Relaxed crystal structures

TiRhAs (Pnma), relaxed in PBEsol:
{"group": "Pnma", "cell": {"a": 6.295, "b": 3.801, "c": 7.352}, "sites": [["Ti", "4c", 0.0317, 0.25, 0.1824], ["Rh", "4c", 0.1431, 0.25, 0.5631], ["As", "4c", 0.2485, 0.25, 0.878]]}

TiRuSi (Cm), no spin, relaxed in r2SCAN:
{"group": "Im", "cell": {"a": 6.47, "b": 7.042, "c": 11.141, "beta": 89.89}, "sites": [["Ti", "2a", 0, 0, 0.004], ["Ti", "2a", 0.5014, 0, 0.496], ["Ti", "2a", 0.3551, 0, 0.2234], ["Ti", "2a", 0.8548, 0, 0.2777], ["Ti", "2a", 0.8772, 0, 0.6931], ["Ti", "2a", 0.3862, 0, 0.8006], ["Ru", "4b", 0.3307, 0.2294, -0.001], ["Ru", "4b", 0.21, 0.2136, 0.6257], ["Ru", "4b", 0.2081, 0.2824, 0.3728], ["Si", "2a", 0.6035, 0, 0.0334], ["Si", "2a", 0.0773, 0, 0.4727], ["Si", "4b", 0.5804, 0.2443, 0.6662], ["Si", "4b", 0.5811, 0.2583, 0.3318]]}

HoTi2Ga4 (I4/mmm), relaxed in r2SCAN:
{"group": "I4/mmm", "cell": {"a": 6.659, "c": 5.534}, "sites": [["Ho", "2a", 0, 0, 0], ["Ti", "4d", 0, 0.5, 0.25], ["Ga", "8h", 0.3053, 0.3053, 0]]}
